Relaxed structures from a DFT study of a free-standing 0.64 nm diameter [110] nanowire of Pt (Fm-3m); 6 atoms per repeat

They can include metastable forms, forms that only their symmetry keeps from distorting, and reference structures, such as a clean host or a free molecule. Many lattices were held, and may come from another functional.

A wire (6 Pt atoms), relaxed in PBEsol:
6
Lattice="2.7698 0 0 0 17 0 0 -8.5 14.7224" pbc="T F F"
Pt 0 3.965 6.086
Pt 1.385 6.151 6.2
Pt 1.385 1.753 6.364
Pt 0 6.747 8.358
Pt 0 2.349 8.522
Pt 1.385 4.535 8.636

A wire (6 Pt atoms, net moment 2 μB), relaxed in PBEsol:
6
Lattice="2.7698 0 0 0 17 0 0 -8.5 14.7224" pbc="T F F"
Pt 0 3.957 6.093
Pt 1.385 6.143 6.209
Pt 1.385 1.737 6.357
Pt 0 6.763 8.366
Pt 0 2.357 8.513
Pt 1.385 4.542 8.63
